Relaxed structures: P42/n Nb3Si(110) on Pm-3m ScAl3(111)

2 cells of Nb3Si(110) on 5 of ScAl3(111), with [001] along [1-21]; the film is strained by −0.1% and −3.8% in the plane and +1.7% along its normal. The learned potential PET-MAD placed the film on the substrate, for up to three pairs of terminations. DFT then relaxed up to 6 Å on each side of the interface, with the rest of the substrate held and the rest of the film rigid, and the same atoms of each slab alone.

The interface (75 Al, 96 Nb, 25 Sc and 32 Si atoms), relaxed in r2SCAN+rVV10:
228
Lattice="0 9.9926 0 -14.423 -4.9963 0 0 0 38.4" pbc="T T F"
Al -12.965 -4.149 7.048
Al -11.54 -1.688 7.049
Al -5.771 -1.688 7.049
Al -13.001 0.847 7.05
Al -10.08 0.848 7.048
Al -7.231 0.847 7.05
Al -4.311 0.848 7.048
Al -1.462 0.847 7.05
Al -8.656 3.308 7.049
Al -2.887 3.308 7.049
Al -10.116 5.843 7.05
Al -7.195 5.844 7.048
Al -4.347 5.843 7.05
Al -1.426 5.844 7.048
Al -0.002 8.304 7.049
Sc -8.659 -1.661 7.135
Sc -11.543 3.335 7.135
Sc -5.774 3.335 7.135
Sc -0.005 3.335 7.135
Sc -2.889 8.331 7.135
Al -8.657 0.013 9.449
Al -2.888 0.013 9.449
Al -11.541 5.01 9.449
Al -5.772 5.01 9.449
Al -0.003 5.01 9.449
Al -12.972 -2.502 9.45
Al -10.109 -2.502 9.45
Sc -11.541 0.001 9.512
Sc -5.772 0.001 9.512
Sc -0.003 0.001 9.512
Al -12.994 2.494 9.45
Al -10.088 2.494 9.45
Al -7.224 2.494 9.45
Al -4.318 2.494 9.45
Al -1.455 2.494 9.45
Sc -8.657 4.997 9.512
Sc -2.888 4.997 9.512
Al -7.203 7.49 9.45
Al -4.34 7.49 9.45
Al -1.434 7.49 9.45
Sc -11.538 -3.331 11.83
Al -12.981 -0.833 11.83
Al -10.096 -0.833 11.83
Al -7.212 -0.833 11.83
Al -4.327 -0.833 11.83
Al -11.538 1.665 11.83
Sc -8.654 1.665 11.83
Al -5.769 1.665 11.83
Sc -2.885 1.665 11.83
Al 0 1.665 11.83
Al -12.981 4.164 11.83
Al -10.096 4.164 11.83
Al -7.212 4.164 11.83
Al -4.327 4.164 11.83
Al -1.442 4.164 11.83
Al -8.654 6.662 11.83
Sc -5.769 6.662 11.83
Al -2.885 6.662 11.83
Sc 0 6.662 11.83
Al -1.442 9.16 11.83
Al -5.771 -1.731 14.146
Al -7.26 0.807 14.099
Al -4.341 0.831 14.129
Al -7.204 5.798 14.118
Al -4.319 5.799 14.146
Al -13.014 -4.169 14.203
Al -11.521 -1.643 14.178
Al -10.101 0.835 14.197
Al -1.435 0.819 14.208
Al -13 0.881 14.204
Al -8.67 3.289 14.191
Sc -5.822 3.299 14.231
Al -2.902 3.326 14.15
Sc -11.526 3.358 14.192
Al -10.092 5.854 14.162
Al -1.444 5.852 14.235
Sc -2.918 8.33 14.207
Al -0.017 8.379 14.24
Sc -8.616 -1.694 14.269
Sc -0.001 3.371 14.364
Sc -5.85 -0.012 16.308
Al -12.728 -2.596 16.44
Al -1.769 2.362 16.409
Sc -8.615 5.056 16.403
Sc -11.596 0.023 16.492
Al -4.395 2.389 16.504
Al -12.907 2.55 16.518
Sc -2.931 4.923 16.527
Al -11.404 5.063 16.548
Al -5.775 5.069 16.492
Al -4.33 7.43 16.493
Al -8.729 0.062 16.619
Al -1.56 7.586 16.594
Al -10.08 -2.39 16.705
Sc -14.416 -4.893 16.819
Al -3.052 -0.032 16.786
Al -10.183 2.585 16.758
Al -0.052 5.289 16.933
Al -7.25 -2.426 17.224
Al -7.183 2.543 17.193
Nb -0.077 2.924 18.278
Si -4.975 -1.325 18.575
Si -4.943 3.691 18.616
Si -12.282 4.071 18.67
Nb -7.081 0.078 18.785
Si -1.911 1.224 18.838
Nb -14.342 2.638 18.797
Nb -7.101 5.082 18.829
Si -2.025 6.179 18.827
Si -9.2 6.535 18.838
Si -12.294 -0.949 18.888
Nb -11.826 -3.468 19.038
Si -9.197 1.5 18.957
Nb -4.54 1.217 19.12
Nb -4.545 6.223 19.09
Nb -11.777 1.549 19.2
Nb -9.733 -0.982 19.323
Nb -9.696 3.993 19.263
Nb -2.391 8.752 19.413
Nb -2.469 3.678 19.45
Nb -14.3 -4.778 20.023
Nb -14.375 0.113 20.039
Nb -7.142 -2.345 20.088
Nb -7.131 2.649 20.076
Nb -4.673 -1.01 21.235
Nb -0.048 2.597 21.259
Nb -11.892 3.797 21.301
Nb -4.649 3.987 21.266
Nb -11.836 -1.19 21.417
Nb -7.301 0.226 21.39
Nb -7.27 5.202 21.427
Nb -9.801 6.448 21.45
Nb -0.069 7.576 21.445
Nb -2.568 1.32 21.495
Nb -2.567 6.312 21.468
Nb -9.805 1.453 21.559
Si -12.358 -3.722 21.713
Si -5.133 1.525 21.741
Si -5.122 6.525 21.729
Si -12.367 1.256 21.77
Si -9.39 -1.065 22.063
Si -2.2 3.799 22.104
Si -9.432 3.96 22.065
Si -2.236 8.8 22.106
Nb -14.398 -4.941 22.855
Nb -7.164 -2.241 22.869
Nb -14.382 -0.001 22.878
Nb -7.173 2.756 22.87
Nb -11.409 0.091 23.949
Nb -4.194 2.688 23.946
Nb -11.409 5.088 23.949
Nb -4.194 7.685 23.946
Nb -13.016 -2.481 24.024
Nb -5.81 0.271 24.027
Nb -13.016 2.516 24.024
Nb -5.81 5.267 24.027
Nb -8.422 0.272 24.187
Nb -1.208 2.511 24.185
Nb -8.422 5.268 24.187
Nb -1.208 7.507 24.185
Nb -10.033 -2.305 24.265
Nb -2.82 0.093 24.265
Nb -10.033 2.691 24.265
Nb -2.82 5.089 24.265
Nb -7.044 -2.228 25.434
Nb -14.249 0.014 25.437
Nb -7.044 2.768 25.434
Nb -14.249 5.01 25.437
Si -12.021 -1.22 26.075
Si -4.821 -1.003 26.074
Si -12.021 3.776 26.075
Si -4.821 3.993 26.074
Si -1.845 1.289 26.442
Si -9.067 1.509 26.441
Si -1.845 6.286 26.442
Si -9.067 6.505 26.441
Nb -11.678 -3.691 26.635
Nb -11.678 1.306 26.635
Nb -4.467 1.465 26.629
Nb -4.467 6.461 26.629
Nb -9.582 -1.018 26.787
Nb -2.373 3.812 26.783
Nb -9.582 3.978 26.787
Nb -2.373 8.808 26.783
Nb -14.173 -2.394 27.104
Nb -6.967 0.183 27.101
Nb -14.173 2.603 27.104
Nb -6.967 5.179 27.101
Nb -7.228 -2.389 28.457
Nb -0.015 0.176 28.455
Nb -7.228 2.607 28.457
Nb -0.015 5.173 28.455
Nb -4.582 -1.214 28.748
Nb -4.582 3.782 28.748
Nb -11.79 -0.993 28.755
Nb -11.79 4.003 28.755
Nb -9.736 1.355 28.911
Nb -2.527 1.432 28.907
Nb -9.736 6.351 28.911
Nb -2.527 6.428 28.907
Si -12.372 -3.453 29.089
Si -5.158 1.249 29.091
Si -12.372 1.544 29.089
Si -5.158 6.245 29.091
Si -9.306 -1.141 29.381
Si -9.306 3.855 29.381
Si -2.097 3.934 29.379
Si -2.097 8.93 29.379
Nb -14.344 -2.266 30.291
Nb -7.128 0.051 30.294
Nb -14.344 2.73 30.291
Nb -7.128 5.048 30.294
Nb -11.244 -2.237 31.155
Nb -4.04 0.015 31.152
Nb -12.998 0.185 31.204
Nb -5.792 2.591 31.217
Nb -11.244 2.759 31.155
Nb -4.04 5.011 31.152
Nb -12.998 5.182 31.204
Nb -5.792 7.587 31.217
Nb -8.357 -2.439 31.354
Nb -9.951 0.165 31.435
Nb -1.149 0.241 31.353
Nb -8.357 2.557 31.354
Nb -2.748 2.618 31.424
Nb -9.951 5.161 31.435
Nb -1.149 5.237 31.353
Nb -2.748 7.614 31.424

The strained slab of P42/n Nb3Si(110) alone (96 Nb and 32 Si atoms), relaxed in r2SCAN+rVV10:
128
Lattice="0 9.9926 0 -14.423 -4.9963 0 0 0 25.92" pbc="T T F"
Nb -14.306 -2.271 6.448
Nb -7.097 0.025 6.446
Nb -14.306 2.725 6.449
Nb -7.097 5.021 6.446
Si -4.937 -1.352 6.555
Si -12.146 -0.896 6.555
Si -4.937 3.645 6.555
Si -12.146 4.1 6.555
Si -1.982 1.319 6.976
Si -9.192 1.435 6.975
Si -1.982 6.315 6.976
Si -9.192 6.432 6.975
Nb -11.811 -3.429 7.268
Nb -4.605 1.181 7.269
Nb -11.811 1.567 7.268
Nb -4.605 6.177 7.269
Nb -9.728 -1.043 7.471
Nb -2.521 3.798 7.471
Nb -9.728 3.953 7.471
Nb -2.521 8.794 7.472
Nb -14.31 -4.861 7.827
Nb -7.096 -2.384 7.83
Nb -14.31 0.135 7.827
Nb -7.096 2.612 7.83
Nb -7.399 0.229 9.194
Nb -0.188 2.521 9.194
Nb -7.399 5.226 9.194
Nb -0.188 7.517 9.194
Nb -11.95 -1.24 9.289
Nb -4.738 -1.008 9.29
Nb -11.95 3.756 9.289
Nb -4.738 3.988 9.29
Nb -2.697 1.268 9.541
Nb -9.906 1.484 9.542
Nb -2.696 6.264 9.542
Nb -9.906 6.48 9.542
Si -12.49 -3.774 9.746
Si -12.49 1.222 9.746
Si -5.28 1.527 9.748
Si -5.28 6.524 9.748
Si -9.526 -0.99 10.106
Si -2.314 3.741 10.107
Si -9.526 4.006 10.106
Si -2.314 8.738 10.107
Nb -7.289 -2.205 10.795
Nb -7.289 2.792 10.795
Nb -0.079 4.959 10.793
Nb -0.079 9.955 10.793
Nb -11.506 0.076 11.915
Nb -4.291 2.673 11.913
Nb -11.506 5.072 11.915
Nb -4.291 7.669 11.913
Nb -13.113 -2.496 11.99
Nb -5.907 0.256 11.994
Nb -13.113 2.5 11.99
Nb -5.907 5.252 11.994
Nb -10.13 -2.321 12.232
Nb -2.917 0.077 12.232
Nb -8.519 0.256 12.154
Nb -1.304 2.495 12.151
Nb -10.13 2.676 12.232
Nb -2.917 5.074 12.232
Nb -8.519 5.253 12.154
Nb -1.304 7.492 12.151
Nb -7.141 -2.244 13.401
Nb -14.346 -0.001 13.404
Nb -7.141 2.752 13.401
Nb -14.346 4.995 13.404
Si -12.118 -1.235 14.042
Si -4.918 -1.019 14.04
Si -12.118 3.761 14.042
Si -4.918 3.977 14.04
Si -1.943 1.274 14.409
Si -9.164 1.494 14.408
Si -1.943 6.27 14.409
Si -9.164 6.49 14.408
Nb -11.775 -3.706 14.602
Nb -11.775 1.29 14.602
Nb -4.564 1.449 14.596
Nb -4.564 6.445 14.596
Nb -9.679 -1.034 14.754
Nb -2.47 3.796 14.75
Nb -9.679 3.963 14.754
Nb -2.47 8.793 14.75
Nb -14.27 -2.409 15.07
Nb -7.064 0.167 15.068
Nb -14.27 2.587 15.07
Nb -7.064 5.163 15.068
Nb -7.325 -2.405 16.424
Nb -0.112 0.161 16.422
Nb -7.325 2.592 16.424
Nb -0.112 5.157 16.422
Nb -4.679 -1.23 16.715
Nb -11.887 -1.008 16.722
Nb -4.679 3.767 16.715
Nb -11.887 3.988 16.722
Nb -9.833 1.34 16.878
Nb -2.624 1.417 16.874
Nb -9.833 6.336 16.878
Nb -2.624 6.413 16.874
Si -12.469 -3.468 17.056
Si -5.255 1.234 17.058
Si -12.469 1.528 17.056
Si -5.255 6.23 17.058
Si -9.403 -1.157 17.347
Si -9.403 3.839 17.347
Si -2.194 3.918 17.346
Si -2.194 8.915 17.346
Nb -7.225 0.036 18.261
Nb -0.018 2.715 18.257
Nb -7.225 5.032 18.261
Nb -0.018 7.711 18.257
Nb -11.341 -2.253 19.122
Nb -4.136 -0.001 19.119
Nb -11.341 2.743 19.122
Nb -4.136 4.996 19.119
Nb -13.095 0.17 19.171
Nb -5.889 2.575 19.184
Nb -13.095 5.166 19.171
Nb -5.889 7.572 19.184
Nb -8.454 -2.455 19.321
Nb -1.246 0.225 19.32
Nb -8.454 2.541 19.321
Nb -1.246 5.221 19.32
Nb -10.048 0.15 19.402
Nb -2.845 2.603 19.39
Nb -10.048 5.146 19.402
Nb -2.845 7.599 19.39
